Relaxed structures from a DFT study of interstitial Mn inside the layer in free-standing monolayer 2H-WSe2

They can include metastable forms and reference structures, such as a clean host or a free molecule. Learned potentials proposed many of the starting structures, and made any amorphous part.

A slab (MnSe72W36, charge -1, net moment 2 μB), relaxed in HSE06:
109
Lattice="19.7233 0 0 -9.8616 17.0809 0 0 0 19" pbc="T T F"
Se 8.149 16.7 7.521
Se 0.043 2.233 7.84
Se -8.107 16.204 7.828
Se 9.887 12.996 7.891
Se -6.433 13.169 7.891
Se 13.141 1.911 8.04
Se 3.319 1.975 7.994
Se 16.393 2.067 7.962
Se -1.655 4.877 8.034
Se 6.462 13.113 7.955
Se 3.258 13.241 8.049
Se -3.238 13.26 8.024
Se 0.004 13.265 8.043
Se -4.877 16.127 7.98
Se -1.621 16.128 8.035
Se 1.635 16.12 8.026
Se 4.9 16.093 7.953
Se 6.593 1.911 8.053
Se 9.867 1.902 8.064
Se 8.225 4.741 8.102
Se 11.505 4.745 8.096
Se 4.947 4.774 8.083
Se 14.777 4.798 8.066
Se 1.677 4.859 8.053
Se -3.286 7.621 8.08
Se 0.006 7.637 8.08
Se 3.288 7.604 8.099
Se 6.57 7.56 8.12
Se 9.858 7.556 8.117
Se 13.154 7.57 8.095
Se 8.173 10.341 8.107
Se 11.526 10.341 8.069
Se -4.902 10.393 8.058
Se -1.631 10.433 8.067
Se 1.638 10.427 8.081
Se 4.892 10.362 8.087
Mn 9.564 15.194 8.552
W 0.011 0.369 9.421
W 16.417 0.075 9.49
W -8.04 14.102 9.507
W 3.316 0.029 9.591
W -1.617 2.946 9.624
W -4.918 14.206 9.638
W 8.226 2.831 9.737
W 11.513 2.832 9.73
W 1.65 2.931 9.658
W 4.935 2.857 9.707
W 14.79 2.885 9.693
W -3.296 5.732 9.734
W 0.004 5.745 9.727
W -1.642 8.558 9.748
W 9.874 11.278 9.722
W -6.545 11.371 9.687
W -3.275 11.383 9.714
W -0.001 11.39 9.733
W 3.274 11.36 9.741
W 8.038 13.837 9.688
W -1.628 14.231 9.698
W 1.631 14.23 9.698
W 4.944 14.187 9.659
W -3.277 17.069 9.682
W 0.012 17.073 9.706
W 3.302 17.058 9.661
W 3.302 5.718 9.754
W 6.577 5.671 9.773
W 9.868 5.667 9.773
W 13.153 5.687 9.76
W -4.925 8.532 9.751
W 4.916 8.507 9.78
W 8.21 8.488 9.785
W 11.523 8.496 9.765
W 1.64 8.55 9.761
W 6.501 11.311 9.756
Se 8.281 16.076 10.935
Se -8.315 16.141 11.05
Se 9.945 13.257 11.244
Se 3.263 1.869 11.309
Se 16.48 1.87 11.257
Se -0.005 1.971 11.317
Se -6.55 13.29 11.336
Se -3.294 13.304 11.343
Se 3.289 13.307 11.348
Se -4.974 16.126 11.293
Se 5.028 16.147 11.251
Se 6.561 1.867 11.368
Se 9.874 1.87 11.388
Se 13.183 1.86 11.35
Se 4.923 4.713 11.413
Se 8.222 4.705 11.426
Se 11.521 4.707 11.419
Se 14.81 4.732 11.401
Se -1.644 4.763 11.366
Se 1.643 4.76 11.382
Se -3.281 7.606 11.415
Se -0.007 7.608 11.417
Se 3.268 7.584 11.438
Se 6.565 7.555 11.448
Se 9.875 7.56 11.44
Se 13.168 7.575 11.43
Se 4.884 10.397 11.439
Se 8.213 10.41 11.413
Se 11.535 10.421 11.389
Se -4.926 10.452 11.381
Se -1.648 10.46 11.4
Se 1.629 10.453 11.414
Se 0.001 13.299 11.378
Se -1.645 16.128 11.359
Se 1.676 16.129 11.352
Se 6.45 13.208 11.479

A slab (MnSe72W36, charge -1, net moment 4 μB), relaxed in HSE06:
109
Lattice="19.7233 0 0 -9.8616 17.0809 0 0 0 19" pbc="T T F"
Se 9.859 13.008 7.677
Se -6.363 13.158 7.744
Se 6.364 13.157 7.744
Se -7.994 16.3 7.676
Se 7.993 16.298 7.677
Se 0.001 2.159 7.751
Se 3.335 1.988 7.908
Se 16.389 1.988 7.908
Se -4.873 10.384 7.949
Se 4.873 10.384 7.95
Se 8.171 10.358 7.912
Se 11.553 10.359 7.911
Se -3.21 13.262 7.946
Se 3.211 13.262 7.947
Se -4.839 16.127 7.908
Se 4.84 16.126 7.909
Se 6.598 1.912 7.977
Se 9.862 1.905 7.999
Se 13.126 1.912 7.977
Se 8.223 4.744 8
Se 11.501 4.744 8
Se -1.665 4.829 7.953
Se 1.665 4.829 7.953
Se 4.949 4.774 7.979
Se 14.775 4.774 7.979
Se -3.278 7.601 7.977
Se 0 7.618 7.976
Se 3.279 7.601 7.978
Se 6.562 7.567 7.978
Se 9.862 7.565 7.983
Se 13.161 7.568 7.978
Se -1.622 10.427 7.973
Se 1.623 10.427 7.974
Se 0 13.273 7.973
Se -1.615 16.133 7.975
Se 1.615 16.133 7.975
Mn 9.861 15.186 8.37
W -0.002 0.329 9.373
W -7.923 14.093 9.385
W 7.921 14.094 9.386
W 3.357 0.049 9.512
W 16.367 0.05 9.513
W 9.861 11.304 9.516
W -1.627 2.899 9.559
W 1.629 2.899 9.558
W 4.943 2.872 9.621
W 14.781 2.872 9.622
W -3.301 5.719 9.641
W 0 5.726 9.626
W 3.301 5.719 9.641
W -4.92 8.524 9.639
W -1.64 8.545 9.648
W 1.64 8.545 9.648
W 4.921 8.524 9.64
W 8.202 8.526 9.625
W 11.521 8.526 9.625
W -6.528 11.381 9.554
W -3.261 11.375 9.622
W 0 11.383 9.646
W 3.262 11.375 9.622
W 6.529 11.38 9.555
W -4.904 14.184 9.553
W -1.62 14.231 9.635
W 1.62 14.231 9.636
W 4.905 14.182 9.554
W -3.266 17.076 9.618
W 3.266 17.077 9.619
W 9.862 0.001 9.652
W 8.219 2.849 9.658
W 11.505 2.849 9.658
W 6.578 5.695 9.657
W 9.862 5.69 9.661
W 13.145 5.696 9.657
Se 9.861 13.368 10.922
Se -8.272 16.115 10.943
Se 8.271 16.116 10.945
Se 3.265 1.885 11.224
Se 16.459 1.886 11.225
Se 8.221 10.473 11.226
Se 11.503 10.474 11.226
Se -4.958 16.115 11.22
Se 4.958 16.115 11.221
Se 6.559 1.886 11.294
Se 9.862 1.896 11.32
Se 13.165 1.887 11.295
Se 0.001 1.952 11.251
Se -1.646 4.748 11.27
Se 1.646 4.748 11.27
Se 4.928 4.744 11.308
Se 8.217 4.744 11.324
Se 11.507 4.745 11.324
Se 14.796 4.744 11.308
Se -3.284 7.599 11.314
Se 0 7.595 11.31
Se 3.284 7.598 11.314
Se 6.574 7.6 11.31
Se 9.862 7.61 11.297
Se 13.149 7.6 11.31
Se -4.932 10.443 11.267
Se -1.644 10.441 11.308
Se 1.644 10.441 11.309
Se 4.933 10.443 11.268
Se -6.535 13.259 11.256
Se -3.288 13.287 11.266
Se 0 13.281 11.31
Se 3.288 13.287 11.267
Se 6.535 13.258 11.257
Se -1.65 16.128 11.303
Se 1.65 16.128 11.303

A slab (MnSe72W36, charge -2, net moment 1 μB), relaxed in r2SCAN+rVV10:
109
Lattice="19.7951 0 0 -9.8975 17.143 0 0 0 19" pbc="T T F"
Se 9.571 13.039 7.523
Se -8.157 16.62 7.524
Se -0.006 2.119 7.737
Se 6.409 13.231 7.737
Se 16.492 1.938 7.829
Se 4.918 16.176 7.829
Se 8.242 16.193 7.756
Se 6.61 1.906 7.921
Se 9.895 1.905 7.914
Se 13.19 1.908 7.882
Se 3.347 2.003 7.878
Se -1.66 4.829 7.881
Se 1.665 4.837 7.887
Se 4.961 4.788 7.919
Se 8.249 4.761 7.929
Se 11.545 4.763 7.914
Se 14.842 4.781 7.892
Se -3.296 7.638 7.911
Se -0.006 7.646 7.911
Se 3.286 7.626 7.916
Se 6.582 7.595 7.919
Se 9.902 7.608 7.921
Se 13.203 7.618 7.919
Se 4.891 10.425 7.887
Se 8.187 10.385 7.878
Se -4.931 10.47 7.947
Se -1.653 10.478 7.929
Se 1.623 10.467 7.911
Se 11.595 10.464 7.919
Se -3.285 13.321 7.947
Se -0.015 13.32 7.911
Se 3.235 13.308 7.881
Se -4.914 16.155 7.92
Se -1.646 16.185 7.92
Se 1.63 16.184 7.892
Se -6.549 13.304 7.961
Mn 10.342 14.981 8.47
W 0.04 0.249 9.35
W 8.052 14.126 9.349
W 6.602 17.141 9.446
W 3.318 0.054 9.485
W -1.636 2.899 9.503
W 1.629 2.92 9.514
W 14.857 2.859 9.529
W 6.533 11.414 9.514
W 9.86 11.385 9.485
W 4.919 14.252 9.503
W 3.303 17.132 9.529
W 9.904 -0.001 9.575
W 4.967 2.891 9.577
W 8.254 2.856 9.587
W 11.554 2.853 9.567
W -3.305 5.731 9.563
W 0 5.744 9.562
W 3.303 5.736 9.582
W 6.598 5.714 9.596
W 9.902 5.709 9.587
W 13.201 5.709 9.575
W 8.227 8.538 9.577
W -4.935 8.553 9.59
W -1.648 8.575 9.59
W 1.641 8.576 9.586
W 4.932 8.556 9.582
W 11.553 8.563 9.583
W -6.555 11.415 9.631
W -3.277 11.416 9.614
W -0.002 11.425 9.59
W 3.274 11.413 9.562
W -4.916 14.254 9.631
W -1.627 14.282 9.59
W 1.632 14.282 9.563
W -3.289 17.141 9.583
W -8.013 14.152 9.775
Se 8.327 16.144 10.957
Se 16.526 1.866 11.149
Se 9.816 13.315 11.088
Se 4.997 16.183 11.149
Se -8.274 16.271 11.089
Se 3.282 1.921 11.183
Se 6.598 1.905 11.246
Se 9.914 1.901 11.241
Se 13.226 1.887 11.201
Se -0.006 1.954 11.193
Se 11.558 4.749 11.241
Se 14.857 4.74 11.221
Se -1.654 4.761 11.207
Se 1.643 4.775 11.225
Se 9.897 7.619 11.246
Se 13.197 7.608 11.248
Se 4.934 10.475 11.224
Se 8.225 10.483 11.183
Se 11.504 10.486 11.222
Se 3.298 13.337 11.207
Se 6.553 13.314 11.193
Se -4.979 16.222 11.223
Se -1.64 16.195 11.249
Se 1.674 16.192 11.221
Se 4.943 4.771 11.258
Se 8.255 4.758 11.255
Se -3.291 7.604 11.253
Se -0.002 7.618 11.251
Se 3.288 7.625 11.256
Se 6.588 7.619 11.258
Se -4.92 10.431 11.274
Se -1.633 10.466 11.269
Se 1.649 10.478 11.251
Se -3.246 13.331 11.274
Se 0.016 13.333 11.253
Se -6.391 13.213 11.477

A slab (MnSe72W36, charge -2, net moment 3 μB), relaxed in r2SCAN+rVV10:
109
Lattice="19.7951 0 0 -9.8975 17.143 0 0 0 19" pbc="T T F"
Se -8.198 16.694 7.516
Se -0.039 2.209 7.794
Se 8.192 16.229 7.825
Se 16.481 1.967 7.949
Se 3.329 2.056 7.917
Se 9.825 13.085 7.86
Se -6.509 13.186 7.919
Se 6.468 13.227 7.851
Se -4.931 16.148 7.917
Se 4.916 16.183 7.934
Se 6.602 1.915 7.986
Se 9.895 1.909 8.004
Se 13.191 1.917 7.994
Se 4.96 4.807 8.007
Se 8.25 4.765 8.036
Se 11.545 4.763 8.046
Se 14.838 4.789 8.027
Se -1.675 4.863 8.001
Se 1.658 4.881 7.982
Se -3.295 7.632 8.041
Se 3.297 7.646 8.02
Se 6.592 7.6 8.038
Se -0.005 7.661 8.022
Se -4.907 10.409 8.031
Se 4.924 10.437 8.011
Se 8.223 10.388 8.017
Se -1.643 10.467 8.027
Se 1.639 10.471 8.011
Se -3.281 13.291 8.005
Se -0.005 13.315 7.986
Se 3.258 13.314 7.978
Se -1.645 16.18 7.972
Se 1.635 16.189 7.98
Se 9.905 7.599 8.057
Se 13.201 7.602 8.066
Se 11.593 10.415 8.082
Mn 10.229 15.217 8.654
W -0.005 0.373 9.418
W 3.315 0.069 9.462
W 8.052 14.148 9.506
W 16.483 0.017 9.559
W -1.634 2.934 9.619
W 1.613 2.948 9.584
W 4.946 2.891 9.642
W -4.968 14.237 9.629
W -1.635 14.282 9.648
W 1.63 14.285 9.646
W 4.945 14.255 9.601
W -3.313 17.122 9.615
W 3.297 17.135 9.631
W 8.242 2.844 9.673
W 11.546 2.838 9.679
W 14.849 2.865 9.655
W -3.305 5.739 9.7
W 6.591 5.706 9.702
W 9.892 5.699 9.715
W 13.2 5.699 9.716
W -0.003 5.765 9.676
W 3.308 5.751 9.68
W -4.925 8.542 9.729
W 8.231 8.526 9.713
W 11.553 8.527 9.736
W -1.642 8.581 9.707
W 1.649 8.585 9.693
W 4.938 8.56 9.697
W 9.845 11.342 9.689
W -6.478 11.381 9.728
W -3.285 11.395 9.696
W 0.004 11.433 9.68
W 3.284 11.424 9.665
W 6.568 11.417 9.65
W 11.707 13.794 9.708
W -0.01 17.137 9.651
Se -8.307 16.099 10.908
Se 8.338 16.198 11.051
Se 3.255 1.881 11.222
Se -5.037 16.207 11.219
Se 6.568 1.872 11.302
Se 9.888 1.88 11.333
Se 13.216 1.877 11.318
Se 16.525 1.88 11.269
Se 0.011 1.988 11.305
Se 4.931 4.748 11.35
Se -1.646 4.78 11.338
Se 1.652 4.782 11.318
Se 1.653 10.494 11.35
Se 4.937 10.483 11.335
Se 0.001 13.347 11.33
Se 6.549 13.324 11.328
Se 9.772 13.282 11.267
Se -3.291 13.352 11.307
Se 3.299 13.353 11.297
Se -1.677 16.189 11.304
Se 1.654 16.19 11.307
Se 4.99 16.187 11.256
Se 8.235 4.728 11.362
Se 11.546 4.726 11.366
Se 14.858 4.733 11.359
Se -3.274 7.609 11.388
Se 0.009 7.635 11.368
Se 3.292 7.63 11.365
Se 6.576 7.599 11.376
Se 9.886 7.593 11.392
Se 13.207 7.589 11.396
Se -4.884 10.426 11.41
Se 8.205 10.444 11.359
Se -1.628 10.489 11.366
Se 11.56 10.459 11.366
Se -6.445 13.261 11.484

A slab (MnSe72W36, charge -2, net moment 3 μB), relaxed in r2SCAN+rVV10:
109
Lattice="19.7951 0 0 -9.8975 17.143 0 0 0 19" pbc="T T F"
Se 7.785 15.983 7.516
Se 6.353 13.148 7.795
Se 9.891 13.265 7.826
Se 16.522 1.942 7.918
Se 0.081 2.057 7.92
Se 8.201 10.432 7.949
Se 11.568 10.452 7.935
Se -6.442 13.274 7.852
Se 4.801 16.141 7.918
Se -7.997 16.252 7.861
Se 9.892 1.905 8.037
Se 13.184 1.903 7.987
Se -1.624 4.8 8.006
Se 1.686 4.833 8.032
Se 8.247 4.76 8.046
Se 11.544 4.758 8.005
Se 14.852 4.772 7.973
Se -3.282 7.624 7.987
Se 0.004 7.63 8.028
Se 3.285 7.617 8.042
Se 6.578 7.599 8.027
Se 9.889 7.608 7.995
Se 13.204 7.607 7.981
Se 4.873 10.404 8.002
Se -4.912 10.451 7.979
Se -1.641 10.47 8.012
Se 1.614 10.451 8.023
Se -3.254 13.332 8.011
Se -0.023 13.319 8.021
Se 3.19 13.282 7.983
Se -4.861 16.213 8.017
Se -1.631 16.195 8.039
Se 1.603 16.178 8.008
Se 6.611 1.922 8.058
Se 3.327 1.976 8.083
Se 4.959 4.775 8.067
Mn 9.748 15.536 8.654
W 7.926 14.096 9.419
W -8.032 14.185 9.507
W 6.529 17.123 9.463
W -1.6 2.865 9.63
W 14.87 2.856 9.616
W -3.305 5.73 9.649
W -4.94 8.555 9.647
W 11.554 8.573 9.632
W -6.571 11.441 9.602
W 6.522 11.404 9.62
W 9.887 11.409 9.559
W 4.887 14.21 9.585
W 3.27 17.124 9.643
W 6.644 0.008 9.713
W 0.346 0.384 9.708
W 4.983 2.885 9.737
W 8.262 2.861 9.716
W 11.56 2.859 9.674
W 1.629 2.987 9.728
W 0.021 5.744 9.697
W 6.609 5.726 9.717
W 9.913 5.723 9.68
W 13.205 5.709 9.652
W 3.311 5.75 9.729
W -1.657 8.573 9.681
W 1.637 8.574 9.708
W 4.93 8.554 9.701
W 8.238 8.57 9.655
W -3.289 11.419 9.666
W -0.013 11.421 9.694
W 3.256 11.401 9.677
W -4.925 14.266 9.651
W -1.635 14.283 9.698
W 1.612 14.275 9.681
W -6.499 17.141 9.69
W 0.01 17.141 9.703
Se 8.356 16.186 10.908
Se 9.844 13.408 11.051
Se 16.524 1.82 11.219
Se 4.991 16.164 11.223
Se 13.239 1.895 11.303
Se 14.86 4.739 11.305
Se -1.671 4.76 11.307
Se 11.572 4.767 11.334
Se -3.313 7.613 11.331
Se 9.911 7.65 11.318
Se 13.194 7.624 11.308
Se -4.967 10.467 11.298
Se 4.93 10.471 11.338
Se 8.254 10.514 11.27
Se 11.528 10.514 11.257
Se -6.567 13.296 11.328
Se -3.3 13.32 11.336
Se 3.279 13.326 11.319
Se 6.519 13.302 11.306
Se -8.142 16.108 11.268
Se 3.306 1.925 11.366
Se 6.625 1.908 11.392
Se 9.931 1.91 11.362
Se 1.659 4.844 11.411
Se 4.968 4.787 11.396
Se 8.279 4.779 11.367
Se -0.023 7.632 11.366
Se 3.294 7.646 11.389
Se 6.616 7.644 11.36
Se -1.668 10.471 11.35
Se 1.63 10.476 11.368
Se -0.007 13.322 11.366
Se -4.901 16.17 11.359
Se -1.623 16.182 11.377
Se 1.669 16.183 11.35
Se -0.015 2.074 11.484

A slab (MnSe72W36, charge -2, net moment 1 μB), relaxed in r2SCAN+rVV10:
109
Lattice="19.7951 0 0 -9.8975 17.143 0 0 0 19" pbc="T T F"
Se 10.229 13.045 7.523
Se 8.16 16.623 7.526
Se 0.009 2.122 7.737
Se -6.407 13.237 7.737
Se 3.305 1.943 7.829
Se -8.241 16.197 7.758
Se -4.915 16.181 7.829
Se 6.608 1.913 7.881
Se 9.903 1.911 7.912
Se 13.188 1.911 7.92
Se 16.451 2.007 7.878
Se -1.661 4.841 7.885
Se 1.663 4.833 7.879
Se 4.956 4.786 7.89
Se 8.253 4.768 7.912
Se 11.549 4.766 7.928
Se 14.837 4.793 7.917
Se -3.283 7.631 7.914
Se 3.299 7.643 7.909
Se 6.596 7.624 7.918
Se 9.896 7.613 7.919
Se 13.217 7.6 7.917
Se 0.009 7.651 7.908
Se -4.888 10.43 7.885
Se 11.612 10.39 7.878
Se -1.62 10.472 7.908
Se 1.657 10.483 7.927
Se 4.935 10.475 7.945
Se 8.203 10.47 7.919
Se -3.233 13.313 7.879
Se 0.018 13.326 7.909
Se 3.289 13.326 7.945
Se -1.628 16.19 7.89
Se 1.649 16.191 7.918
Se 4.918 16.16 7.919
Se 6.552 13.31 7.962
Mn 9.454 14.984 8.47
W 3.298 0.002 9.446
W -0.036 0.253 9.351
W -8.048 14.132 9.35
W 16.48 0.059 9.486
W -1.626 2.925 9.514
W 1.639 2.904 9.503
W 4.941 2.864 9.528
W -6.529 11.419 9.514
W 9.939 11.39 9.485
W -4.916 14.257 9.503
W -3.3 17.137 9.528
W 9.894 0.004 9.573
W 13.19 0.003 9.582
W 8.244 2.858 9.566
W 11.544 2.861 9.586
W 14.831 2.896 9.576
W -3.3 5.741 9.58
W 0.003 5.748 9.561
W 3.308 5.736 9.561
W 6.598 5.714 9.573
W 9.896 5.714 9.586
W 13.201 5.72 9.595
W 11.571 8.543 9.576
W -4.928 8.562 9.58
W -1.637 8.581 9.584
W 1.651 8.58 9.587
W 4.938 8.558 9.589
W 8.245 8.569 9.582
W -3.27 11.418 9.561
W 0.006 11.43 9.587
W 3.28 11.421 9.612
W 6.558 11.42 9.631
W -1.629 14.287 9.561
W 1.63 14.288 9.589
W 4.918 14.26 9.631
W 8.017 14.156 9.776
Se -8.323 16.149 10.959
Se 3.272 1.872 11.149
Se 9.983 13.32 11.089
Se -4.993 16.188 11.149
Se 8.276 16.276 11.09
Se 6.572 1.892 11.2
Se 9.884 1.906 11.24
Se 13.2 1.91 11.245
Se 16.516 1.926 11.183
Se 0.009 1.959 11.193
Se 4.941 4.745 11.22
Se -1.64 4.78 11.224
Se 1.657 4.766 11.206
Se 8.24 4.755 11.239
Se 0.005 7.624 11.249
Se 6.601 7.613 11.247
Se 9.901 7.624 11.245
Se -4.93 10.48 11.223
Se -1.645 10.483 11.249
Se 8.294 10.492 11.222
Se 11.573 10.488 11.182
Se -6.548 13.318 11.193
Se -3.294 13.342 11.206
Se -1.671 16.197 11.22
Se 1.642 16.2 11.247
Se 4.981 16.227 11.223
Se 11.543 4.763 11.253
Se 14.855 4.776 11.257
Se -3.285 7.63 11.254
Se 3.294 7.61 11.251
Se 13.211 7.624 11.257
Se 4.923 10.435 11.272
Se 1.636 10.471 11.267
Se -0.013 13.338 11.251
Se 3.248 13.336 11.273
Se 6.393 13.218 11.477

A slab (MnSe72W36, charge -2, net moment 5 μB), relaxed in r2SCAN+rVV10:
109
Lattice="19.7951 0 0 -9.8975 17.143 0 0 0 19" pbc="T T F"
Se 0.001 2.062 7.706
Se -6.462 13.257 7.706
Se 6.464 13.257 7.706
Se 3.288 1.912 7.828
Se 6.59 1.901 7.801
Se 9.899 1.908 7.795
Se 13.208 1.901 7.801
Se 16.51 1.912 7.828
Se -1.66 4.8 7.804
Se 1.663 4.8 7.804
Se 4.951 4.764 7.793
Se 8.251 4.762 7.795
Se 11.546 4.762 7.795
Se 14.846 4.764 7.793
Se -3.291 7.625 7.777
Se 0.001 7.633 7.78
Se 3.293 7.624 7.777
Se 6.6 7.619 7.793
Se 9.899 7.632 7.801
Se 13.198 7.619 7.793
Se -4.921 10.449 7.804
Se 4.924 10.449 7.804
Se -1.638 10.472 7.78
Se 1.64 10.472 7.78
Se 8.238 10.486 7.827
Se 11.56 10.486 7.828
Se -3.26 13.327 7.804
Se 0.001 13.327 7.777
Se 3.262 13.326 7.804
Se -4.949 16.178 7.828
Se -1.647 16.193 7.794
Se 1.649 16.193 7.793
Se 4.952 16.178 7.828
Se 9.899 13.36 7.986
Se -8.268 16.18 7.986
Se 8.271 16.18 7.986
W 3.348 0.029 9.51
W 6.615 -0.002 9.469
W 9.899 0.002 9.456
W 13.183 -0.002 9.469
W 16.449 0.029 9.51
W 0.001 0.426 9.539
W -1.609 2.915 9.483
W 1.611 2.915 9.483
W 4.955 2.873 9.469
W 8.243 2.855 9.457
W 11.554 2.855 9.457
W 14.842 2.874 9.469
W -3.311 5.747 9.456
W 3.314 5.747 9.456
W 6.6 5.716 9.455
W 9.899 5.723 9.457
W 13.198 5.716 9.456
W 0.001 5.756 9.458
W -4.927 8.545 9.456
W 4.929 8.545 9.456
W -1.645 8.575 9.45
W 1.648 8.575 9.45
W 8.239 8.561 9.468
W 11.559 8.561 9.469
W -6.528 11.436 9.483
W -3.263 11.41 9.458
W 0.001 11.427 9.45
W 3.266 11.41 9.458
W 6.532 11.436 9.482
W 9.898 11.375 9.51
W -7.879 14.075 9.539
W 7.882 14.075 9.538
W -4.918 14.225 9.483
W 4.921 14.225 9.482
W -1.614 14.283 9.456
W 1.617 14.283 9.456
Mn 9.899 15.24 9.89
Se 6.602 1.908 11.128
Se 9.899 1.908 11.117
Se 13.195 1.908 11.127
Se 3.307 1.95 11.146
Se 16.491 1.95 11.146
Se -1.663 4.828 11.125
Se 1.666 4.828 11.125
Se 4.955 4.777 11.125
Se 8.251 4.762 11.117
Se 11.547 4.762 11.117
Se 14.843 4.777 11.125
Se -3.286 7.628 11.129
Se 0.001 7.641 11.123
Se 3.288 7.628 11.129
Se 6.59 7.609 11.124
Se 9.899 7.618 11.127
Se 13.208 7.609 11.125
Se -4.899 10.432 11.125
Se 4.902 10.432 11.124
Se 8.214 10.45 11.146
Se -1.63 10.467 11.123
Se 1.633 10.467 11.123
Se 11.583 10.45 11.145
Se -3.234 13.315 11.125
Se 0.001 13.321 11.129
Se 3.237 13.315 11.125
Se -4.906 16.175 11.146
Se -1.634 16.189 11.125
Se 1.636 16.189 11.125
Se 4.909 16.175 11.146
Se 9.899 13.253 11.208
Se -8.176 16.233 11.208
Se 8.179 16.233 11.208
Se 0.001 2.13 11.294
Se -6.404 13.223 11.294
Se 6.406 13.223 11.294

A slab (MnSe72W36, net moment 5 μB), relaxed in r2SCAN+rVV10:
109
Lattice="19.7951 0 0 -9.8975 17.143 0 0 0 19" pbc="T T F"
Se 3.307 1.909 6.917
Se 6.599 1.907 6.917
Se 9.899 1.905 6.91
Se 13.199 1.907 6.921
Se 16.499 1.905 6.931
Se -1.649 4.748 6.936
Se 1.649 4.744 6.935
Se 4.951 4.761 6.917
Se 8.25 4.763 6.909
Se 11.548 4.763 6.911
Se 14.846 4.759 6.922
Se -3.298 7.616 6.919
Se 0 7.611 6.919
Se 3.299 7.617 6.914
Se 6.6 7.62 6.91
Se 9.898 7.619 6.911
Se 13.198 7.619 6.912
Se -4.95 10.478 6.918
Se -1.651 10.475 6.915
Se 1.65 10.475 6.915
Se 4.95 10.477 6.916
Se 8.252 10.477 6.92
Se 11.545 10.477 6.921
Se -6.61 13.341 6.937
Se -3.304 13.336 6.918
Se 0 13.334 6.914
Se 3.306 13.337 6.918
Se 6.61 13.339 6.932
Se 9.899 13.333 6.929
Se -4.964 16.198 6.935
Se -1.651 16.191 6.914
Se 1.651 16.191 6.916
Se 4.959 16.197 6.932
Se -0.003 1.881 6.97
Se -8.269 16.2 6.97
Se 8.267 16.204 6.972
W 3.299 0.038 8.601
W 6.604 0.003 8.583
W 9.897 0.003 8.578
W 13.192 0.003 8.586
W 16.484 0.023 8.609
W 1.681 2.837 8.6
W 4.954 2.86 8.587
W 8.253 2.86 8.577
W 11.543 2.86 8.579
W 14.846 2.858 8.591
W 18.123 2.853 8.614
W -0.002 5.713 8.594
W 3.305 5.718 8.583
W 6.604 5.717 8.577
W 9.898 5.714 8.576
W 13.192 5.718 8.58
W 16.491 5.716 8.588
W -1.646 8.571 8.582
W 1.649 8.57 8.58
W 4.952 8.569 8.578
W 8.248 8.566 8.579
W 11.548 8.565 8.58
W 14.844 8.57 8.58
W -3.298 11.431 8.582
W 0 11.428 8.579
W 3.299 11.43 8.58
W 6.598 11.423 8.585
W 9.898 11.427 8.591
W 13.197 11.424 8.588
W -4.948 14.284 8.594
W -1.651 14.286 8.58
W 1.651 14.284 8.58
W 4.95 14.287 8.592
W 8.265 14.266 8.606
W 11.529 14.268 8.612
W 0.001 0.001 8.665
Se 6.609 1.91 10.247
Se 9.897 1.906 10.245
Se 13.186 1.909 10.249
Se 4.959 4.769 10.246
Se 8.251 4.764 10.243
Se 11.543 4.763 10.244
Se -3.3 7.624 10.247
Se 3.301 7.622 10.245
Se 6.6 7.618 10.245
Se 9.897 7.615 10.244
Se 13.196 7.619 10.248
Se -4.945 10.473 10.247
Se -1.648 10.477 10.246
Se 1.649 10.476 10.244
Se 4.946 10.471 10.245
Se 8.246 10.465 10.249
Se 0 13.333 10.244
Se 3.296 13.331 10.249
Se -1.646 16.191 10.245
Se 1.643 16.19 10.245
Se 3.329 1.923 10.287
Se 16.473 1.917 10.287
Se -0.008 1.96 10.315
Se -1.657 4.779 10.261
Se 1.66 4.766 10.251
Se 14.836 4.768 10.251
Se 0.002 7.623 10.251
Se 11.548 10.464 10.251
Se -6.589 13.319 10.259
Se -3.293 13.332 10.252
Se 6.59 13.318 10.258
Se 9.896 13.306 10.286
Se -8.2 16.158 10.312
Se -4.938 16.197 10.251
Se 4.929 16.19 10.259
Se 8.195 16.165 10.298
Mn 9.874 17.137 12.091
